Relaxed surfaces of CaSc4O6 (Cmcm)

Miller indices refer to the conventional cell with roughly a = 3.1 Å, b = 10.4 Å, c = 16.0 Å. A slab's termination, or an adsorbate's site, needn't be the most stable one. Unless it was free, the lattice is the bulk crystal's, which may come from another functional.

A (130) slab with H added as an adsorbate (Ca8HO48Sc32), relaxed in RPBE with the first 58 atoms held:
89
Lattice="7.0789 0 0 0 16.1395 0 0 0 24.653" pbc="T T F"
O 6.285 4.035 6.254
Ca 3.921 4.035 6.372
O 2.001 2.538 6.757
O 2.001 5.532 6.757
Sc 7.025 2.284 6.958
Sc 7.025 5.785 6.958
O 4.964 1.354 7.255
O 4.964 6.715 7.255
Sc 2.763 0.805 7.458
Sc 2.763 7.265 7.458
O 0.695 0.061 7.576
O 0.695 8.009 7.576
Sc 5.676 8.659 7.828
Sc 5.676 15.551 7.828
O 3.52 9.237 7.968
O 3.52 14.972 7.968
Sc 1.506 10.19 8.206
Sc 1.506 14.02 8.206
O 6.458 10.495 8.408
O 2.287 12.105 8.429
O 6.458 13.714 8.408
O 4.22 4.035 8.612
Ca 4.721 12.105 8.564
Ca 1.903 4.035 8.789
O 7.008 2.584 9.014
O 7.008 5.485 9.014
Sc 4.918 2.226 9.275
Sc 4.918 5.844 9.275
O 2.875 1.423 9.489
O 2.875 6.647 9.489
Sc 0.742 0.686 9.769
Sc 0.742 7.384 9.769
O 5.629 0.043 9.86
O 5.629 8.027 9.86
Sc 3.516 8.775 10.134
Sc 3.516 15.434 10.134
O 1.497 9.599 10.206
O 1.497 14.61 10.206
Sc 6.495 10.208 10.564
Sc 6.495 14.002 10.564
O 4.356 10.624 10.743
O 4.356 13.585 10.743
Ca 2.386 12.105 10.908
O 2.118 4.035 11.082
O 0.067 12.105 11.071
Ca 6.878 4.035 11.245
O 4.908 2.554 11.41
O 4.908 5.516 11.41
Sc 2.769 2.138 11.589
Sc 2.769 5.932 11.589
O 0.688 1.53 11.947
O 0.688 6.54 11.947
Sc 5.747 0.706 12.019
Sc 5.747 7.364 12.019
O 3.635 8.113 12.293
O 3.635 16.096 12.293
Sc 1.443 8.755 12.384
Sc 1.443 15.454 12.384
O 6.391 9.471 12.682
O 6.386 14.709 12.659
Sc 4.325 10.243 12.875
Sc 4.348 13.89 12.877
O 2.239 10.645 13.145
O 2.255 13.548 13.134
Ca 0.273 12.093 13.363
O 5.035 12.082 13.531
Ca 4.544 4.052 13.576
O 6.982 4.03 13.749
O 2.799 5.646 13.723
O 2.811 2.426 13.764
Sc 0.679 2.101 13.935
Sc 0.689 5.961 13.932
O 5.739 1.162 14.205
O 5.774 6.902 14.162
Sc 3.593 0.574 14.306
Sc 3.582 7.379 14.572
O 1.469 8.109 14.567
O 1.489 16.078 14.588
Sc 6.466 8.871 14.702
Sc 6.498 15.32 14.685
O 4.285 9.418 14.896
O 4.3 14.772 14.897
Sc 2.237 10.326 15.186
Sc 2.235 13.84 15.189
O 0.174 10.583 15.413
O 0.18 13.587 15.388
Ca 5.326 12.081 15.766
O 2.966 12.086 15.892
H 3.65 6.772 16.385

A (130) slab with H added as an adsorbate (Ca8HO48Sc32), relaxed in RPBE with the first 58 atoms held:
89
Lattice="7.0789 0 0 0 16.1395 0 0 0 24.653" pbc="T T F"
O 6.285 4.035 6.254
Ca 3.921 4.035 6.372
O 2.001 2.538 6.757
O 2.001 5.532 6.757
Sc 7.025 2.284 6.958
Sc 7.025 5.785 6.958
O 4.964 1.354 7.255
O 4.964 6.715 7.255
Sc 2.763 0.805 7.458
Sc 2.763 7.265 7.458
O 0.695 0.061 7.576
O 0.695 8.009 7.576
Sc 5.676 8.659 7.828
Sc 5.676 15.551 7.828
O 3.52 9.237 7.968
O 3.52 14.972 7.968
Sc 1.506 10.19 8.206
Sc 1.506 14.02 8.206
O 6.458 10.495 8.408
O 2.287 12.105 8.429
O 6.458 13.714 8.408
O 4.22 4.035 8.612
Ca 4.721 12.105 8.564
Ca 1.903 4.035 8.789
O 7.008 2.584 9.014
O 7.008 5.485 9.014
Sc 4.918 2.226 9.275
Sc 4.918 5.844 9.275
O 2.875 1.423 9.489
O 2.875 6.647 9.489
Sc 0.742 0.686 9.769
Sc 0.742 7.384 9.769
O 5.629 0.043 9.86
O 5.629 8.027 9.86
Sc 3.516 8.775 10.134
Sc 3.516 15.434 10.134
O 1.497 9.599 10.206
O 1.497 14.61 10.206
Sc 6.495 10.208 10.564
Sc 6.495 14.002 10.564
O 4.356 10.624 10.743
O 4.356 13.585 10.743
Ca 2.386 12.105 10.908
O 2.118 4.035 11.082
O 0.067 12.105 11.071
Ca 6.878 4.035 11.245
O 4.908 2.554 11.41
O 4.908 5.516 11.41
Sc 2.769 2.138 11.589
Sc 2.769 5.932 11.589
O 0.688 1.53 11.947
O 0.688 6.54 11.947
Sc 5.747 0.706 12.019
Sc 5.747 7.364 12.019
O 3.635 8.113 12.293
O 3.635 16.096 12.293
Sc 1.443 8.755 12.384
Sc 1.443 15.454 12.384
O 6.402 9.479 12.677
O 6.392 14.73 12.656
Sc 4.326 10.33 12.877
Sc 4.36 13.919 12.873
O 2.268 13.534 13.138
O 2.264 10.603 13.195
Ca 0.329 12.058 13.386
O 5.077 12.116 13.527
Ca 4.536 4.067 13.565
O 6.97 4.026 13.744
O 2.81 2.429 13.754
O 2.811 5.681 13.791
Sc 0.677 2.109 13.946
Sc 0.664 5.96 13.931
O 5.753 1.151 14.19
O 5.743 6.907 14.199
Sc 3.593 0.583 14.324
O 1.387 8.051 14.42
Sc 3.498 7.538 14.475
O 1.497 16.066 14.576
Sc 6.474 8.885 14.683
Sc 6.513 15.317 14.697
O 4.416 9.501 14.791
O 4.3 14.774 14.9
Sc 2.263 13.828 15.193
Sc 2.29 10.255 15.358
O 0.206 13.572 15.379
O 0.226 10.548 15.453
Ca 5.357 12.062 15.768
O 3 12.068 15.919
H 2.856 8.467 16.378

A (130) slab with NH2 added as an adsorbate (Ca8H2NO48Sc32), relaxed in RPBE with the first 58 atoms held:
91
Lattice="7.0789 0 0 0 16.1395 0 0 0 24.653" pbc="T T F"
O 6.285 4.035 6.254
Ca 3.921 4.035 6.372
O 2.001 2.538 6.757
O 2.001 5.532 6.757
Sc 7.025 2.284 6.958
Sc 7.025 5.785 6.958
O 4.964 1.354 7.255
O 4.964 6.715 7.255
Sc 2.763 0.805 7.458
Sc 2.763 7.265 7.458
O 0.695 0.061 7.576
O 0.695 8.009 7.576
Sc 5.676 8.659 7.828
Sc 5.676 15.551 7.828
O 3.52 9.237 7.968
O 3.52 14.972 7.968
Sc 1.506 10.19 8.206
Sc 1.506 14.02 8.206
O 6.458 10.495 8.408
O 2.287 12.105 8.429
O 6.458 13.714 8.408
O 4.22 4.035 8.612
Ca 4.721 12.105 8.564
Ca 1.903 4.035 8.789
O 7.008 2.584 9.014
O 7.008 5.485 9.014
Sc 4.918 2.226 9.275
Sc 4.918 5.844 9.275
O 2.875 1.423 9.489
O 2.875 6.647 9.489
Sc 0.742 0.686 9.769
Sc 0.742 7.384 9.769
O 5.629 0.043 9.86
O 5.629 8.027 9.86
Sc 3.516 8.775 10.134
Sc 3.516 15.434 10.134
O 1.497 9.599 10.206
O 1.497 14.61 10.206
Sc 6.495 10.208 10.564
Sc 6.495 14.002 10.564
O 4.356 10.624 10.743
O 4.356 13.585 10.743
Ca 2.386 12.105 10.908
O 2.118 4.035 11.082
O 0.067 12.105 11.071
Ca 6.878 4.035 11.245
O 4.908 2.554 11.41
O 4.908 5.516 11.41
Sc 2.769 2.138 11.589
Sc 2.769 5.932 11.589
O 0.688 1.53 11.947
O 0.688 6.54 11.947
Sc 5.747 0.706 12.019
Sc 5.747 7.364 12.019
O 3.635 8.113 12.293
O 3.635 16.096 12.293
Sc 1.443 8.755 12.384
Sc 1.443 15.454 12.384
O 6.393 9.477 12.657
O 6.407 14.732 12.679
Sc 4.362 10.291 12.873
Sc 4.32 13.885 12.881
O 2.268 10.678 13.137
O 2.265 13.616 13.206
Ca 0.333 12.151 13.385
O 5.078 12.095 13.523
Ca 4.538 4.012 13.575
O 6.967 4.044 13.735
O 2.808 5.643 13.748
O 2.814 2.392 13.792
Sc 0.673 2.117 13.931
Sc 0.675 5.956 13.952
O 5.718 1.158 14.204
O 5.754 6.92 14.182
Sc 3.592 7.484 14.33
O 1.373 0.041 14.416
Sc 3.521 0.557 14.5
O 1.499 8.151 14.572
Sc 6.511 8.89 14.7
Sc 6.479 15.32 14.678
O 4.435 14.697 14.799
O 4.302 9.437 14.897
Sc 2.262 10.37 15.191
O 0.205 10.639 15.375
Sc 2.29 13.944 15.398
O 0.23 13.666 15.469
Ca 5.357 12.135 15.762
O 2.999 12.13 15.927
N 2.897 15.853 16.582
H 2.153 0.208 17.086
H 3.642 15.721 17.275

A (130) slab with NH2 added as an adsorbate (Ca8H2NO48Sc32), relaxed in RPBE with the first 58 atoms held:
91
Lattice="7.0789 0 0 0 16.1395 0 0 0 24.653" pbc="T T F"
O 6.285 4.035 6.254
Ca 3.921 4.035 6.372
O 2.001 2.538 6.757
O 2.001 5.532 6.757
Sc 7.025 2.284 6.958
Sc 7.025 5.785 6.958
O 4.964 1.354 7.255
O 4.964 6.715 7.255
Sc 2.763 0.805 7.458
Sc 2.763 7.265 7.458
O 0.695 0.061 7.576
O 0.695 8.009 7.576
Sc 5.676 8.659 7.828
Sc 5.676 15.551 7.828
O 3.52 9.237 7.968
O 3.52 14.972 7.968
Sc 1.506 10.19 8.206
Sc 1.506 14.02 8.206
O 6.458 10.495 8.408
O 2.287 12.105 8.429
O 6.458 13.714 8.408
O 4.22 4.035 8.612
Ca 4.721 12.105 8.564
Ca 1.903 4.035 8.789
O 7.008 2.584 9.014
O 7.008 5.485 9.014
Sc 4.918 2.226 9.275
Sc 4.918 5.844 9.275
O 2.875 1.423 9.489
O 2.875 6.647 9.489
Sc 0.742 0.686 9.769
Sc 0.742 7.384 9.769
O 5.629 0.043 9.86
O 5.629 8.027 9.86
Sc 3.516 8.775 10.134
Sc 3.516 15.434 10.134
O 1.497 9.599 10.206
O 1.497 14.61 10.206
Sc 6.495 10.208 10.564
Sc 6.495 14.002 10.564
O 4.356 10.624 10.743
O 4.356 13.585 10.743
Ca 2.386 12.105 10.908
O 2.118 4.035 11.082
O 0.067 12.105 11.071
Ca 6.878 4.035 11.245
O 4.908 2.554 11.41
O 4.908 5.516 11.41
Sc 2.769 2.138 11.589
Sc 2.769 5.932 11.589
O 0.688 1.53 11.947
O 0.688 6.54 11.947
Sc 5.747 0.706 12.019
Sc 5.747 7.364 12.019
O 3.635 8.113 12.293
O 3.635 16.096 12.293
Sc 1.443 8.755 12.384
Sc 1.443 15.454 12.384
O 6.4 9.477 12.676
O 6.385 14.715 12.664
Sc 4.331 10.235 12.881
Sc 4.349 13.884 12.879
O 2.248 10.638 13.146
O 2.257 13.545 13.132
Ca 0.278 12.087 13.366
O 5.039 12.074 13.538
O 2.728 5.662 13.657
O 2.795 2.42 13.795
O 6.979 4.034 13.81
Sc 0.666 5.947 13.928
Sc 0.674 2.117 13.959
Ca 4.481 4.161 14.054
O 5.802 6.936 14.13
O 5.749 1.141 14.201
Sc 3.587 0.577 14.322
Sc 3.623 7.32 14.549
O 1.492 8.108 14.603
O 1.487 16.06 14.569
Sc 6.487 8.887 14.7
Sc 6.502 15.321 14.7
O 4.29 9.362 14.925
O 4.302 14.758 14.891
Sc 2.246 10.314 15.186
Sc 2.24 13.833 15.194
O 0.186 10.592 15.422
O 0.185 13.583 15.388
Ca 5.336 12.118 15.776
O 2.977 12.079 15.892
N 4.076 5.768 16.057
H 3.319 5.416 16.655
H 4.858 5.923 16.702

A (130) slab with NH2 added as an adsorbate (Ca8H2NO48Sc32), relaxed in RPBE with the first 58 atoms held:
91
Lattice="7.0789 0 0 0 16.1395 0 0 0 24.653" pbc="T T F"
O 6.285 4.035 6.254
Ca 3.921 4.035 6.372
O 2.001 2.538 6.757
O 2.001 5.532 6.757
Sc 7.025 2.284 6.958
Sc 7.025 5.785 6.958
O 4.964 1.354 7.255
O 4.964 6.715 7.255
Sc 2.763 0.805 7.458
Sc 2.763 7.265 7.458
O 0.695 0.061 7.576
O 0.695 8.009 7.576
Sc 5.676 8.659 7.828
Sc 5.676 15.551 7.828
O 3.52 9.237 7.968
O 3.52 14.972 7.968
Sc 1.506 10.19 8.206
Sc 1.506 14.02 8.206
O 6.458 10.495 8.408
O 2.287 12.105 8.429
O 6.458 13.714 8.408
O 4.22 4.035 8.612
Ca 4.721 12.105 8.564
Ca 1.903 4.035 8.789
O 7.008 2.584 9.014
O 7.008 5.485 9.014
Sc 4.918 2.226 9.275
Sc 4.918 5.844 9.275
O 2.875 1.423 9.489
O 2.875 6.647 9.489
Sc 0.742 0.686 9.769
Sc 0.742 7.384 9.769
O 5.629 0.043 9.86
O 5.629 8.027 9.86
Sc 3.516 8.775 10.134
Sc 3.516 15.434 10.134
O 1.497 9.599 10.206
O 1.497 14.61 10.206
Sc 6.495 10.208 10.564
Sc 6.495 14.002 10.564
O 4.356 10.624 10.743
O 4.356 13.585 10.743
Ca 2.386 12.105 10.908
O 2.118 4.035 11.082
O 0.067 12.105 11.071
Ca 6.878 4.035 11.245
O 4.908 2.554 11.41
O 4.908 5.516 11.41
Sc 2.769 2.138 11.589
Sc 2.769 5.932 11.589
O 0.688 1.53 11.947
O 0.688 6.54 11.947
Sc 5.747 0.706 12.019
Sc 5.747 7.364 12.019
O 3.635 8.113 12.293
O 3.635 16.096 12.293
Sc 1.443 8.755 12.384
Sc 1.443 15.454 12.384
O 6.395 9.469 12.683
O 6.386 14.712 12.662
Sc 4.324 10.233 12.876
Sc 4.347 13.886 12.878
O 2.24 10.646 13.145
O 2.255 13.549 13.135
Ca 0.274 12.097 13.364
O 5.035 12.076 13.532
Ca 4.542 4.05 13.594
O 6.979 4.031 13.747
O 2.792 5.644 13.729
O 2.81 2.424 13.758
Sc 0.678 2.107 13.943
Sc 0.681 5.96 13.928
O 5.787 6.914 14.15
O 5.742 1.161 14.194
Sc 3.59 0.578 14.32
O 1.456 8.116 14.538
Sc 3.589 7.34 14.646
O 1.487 16.072 14.574
Sc 6.47 8.882 14.696
Sc 6.499 15.325 14.694
O 4.286 9.398 14.913
O 4.304 14.766 14.889
Sc 2.239 10.328 15.184
Sc 2.234 13.842 15.195
O 0.177 10.586 15.422
O 0.18 13.587 15.385
Ca 5.326 12.105 15.768
O 2.968 12.086 15.891
N 3.63 6.611 16.578
H 3.08 5.838 16.958
H 4.168 6.981 17.365

A (130) slab with NH2 added as an adsorbate (Ca8H2NO48Sc32), relaxed in RPBE with the first 58 atoms held:
91
Lattice="7.0789 0 0 0 16.1395 0 0 0 24.653" pbc="T T F"
O 6.285 4.035 6.254
Ca 3.921 4.035 6.372
O 2.001 2.538 6.757
O 2.001 5.532 6.757
Sc 7.025 2.284 6.958
Sc 7.025 5.785 6.958
O 4.964 1.354 7.255
O 4.964 6.715 7.255
Sc 2.763 0.805 7.458
Sc 2.763 7.265 7.458
O 0.695 0.061 7.576
O 0.695 8.009 7.576
Sc 5.676 8.659 7.828
Sc 5.676 15.551 7.828
O 3.52 9.237 7.968
O 3.52 14.972 7.968
Sc 1.506 10.19 8.206
Sc 1.506 14.02 8.206
O 6.458 10.495 8.408
O 2.287 12.105 8.429
O 6.458 13.714 8.408
O 4.22 4.035 8.612
Ca 4.721 12.105 8.564
Ca 1.903 4.035 8.789
O 7.008 2.584 9.014
O 7.008 5.485 9.014
Sc 4.918 2.226 9.275
Sc 4.918 5.844 9.275
O 2.875 1.423 9.489
O 2.875 6.647 9.489
Sc 0.742 0.686 9.769
Sc 0.742 7.384 9.769
O 5.629 0.043 9.86
O 5.629 8.027 9.86
Sc 3.516 8.775 10.134
Sc 3.516 15.434 10.134
O 1.497 9.599 10.206
O 1.497 14.61 10.206
Sc 6.495 10.208 10.564
Sc 6.495 14.002 10.564
O 4.356 10.624 10.743
O 4.356 13.585 10.743
Ca 2.386 12.105 10.908
O 2.118 4.035 11.082
O 0.067 12.105 11.071
Ca 6.878 4.035 11.245
O 4.908 2.554 11.41
O 4.908 5.516 11.41
Sc 2.769 2.138 11.589
Sc 2.769 5.932 11.589
O 0.688 1.53 11.947
O 0.688 6.54 11.947
Sc 5.747 0.706 12.019
Sc 5.747 7.364 12.019
O 3.635 8.113 12.293
O 3.635 16.096 12.293
Sc 1.443 8.755 12.384
Sc 1.443 15.454 12.384
O 6.421 9.468 12.719
O 6.395 14.697 12.685
O 2.237 10.647 12.832
Sc 4.208 10.322 12.919
Sc 4.366 13.876 12.901
O 2.272 13.582 13.195
Ca 0.313 11.957 13.44
Ca 4.554 4.099 13.594
O 2.813 2.47 13.727
O 6.974 4.014 13.718
O 2.83 5.66 13.734
O 4.941 12.073 13.653
Sc 0.683 5.937 13.943
Sc 0.687 2.112 13.95
O 5.761 1.169 14.197
O 5.766 6.892 14.16
Sc 3.646 0.675 14.299
Sc 3.516 7.555 14.344
O 1.404 7.945 14.476
O 1.503 16.112 14.586
Sc 6.544 8.859 14.721
Sc 6.464 15.331 14.693
O 4.446 9.355 14.886
O 4.326 14.87 14.866
Sc 2.326 14.145 15.172
O 7.035 10.665 15.546
O 0.265 13.633 15.529
Ca 4.635 11.488 15.957
O 2.629 12.528 16.4
Sc 0.698 12.066 16.699
N 6.077 12.052 18.047
H 5.763 12.904 18.52
H 5.971 11.314 18.751
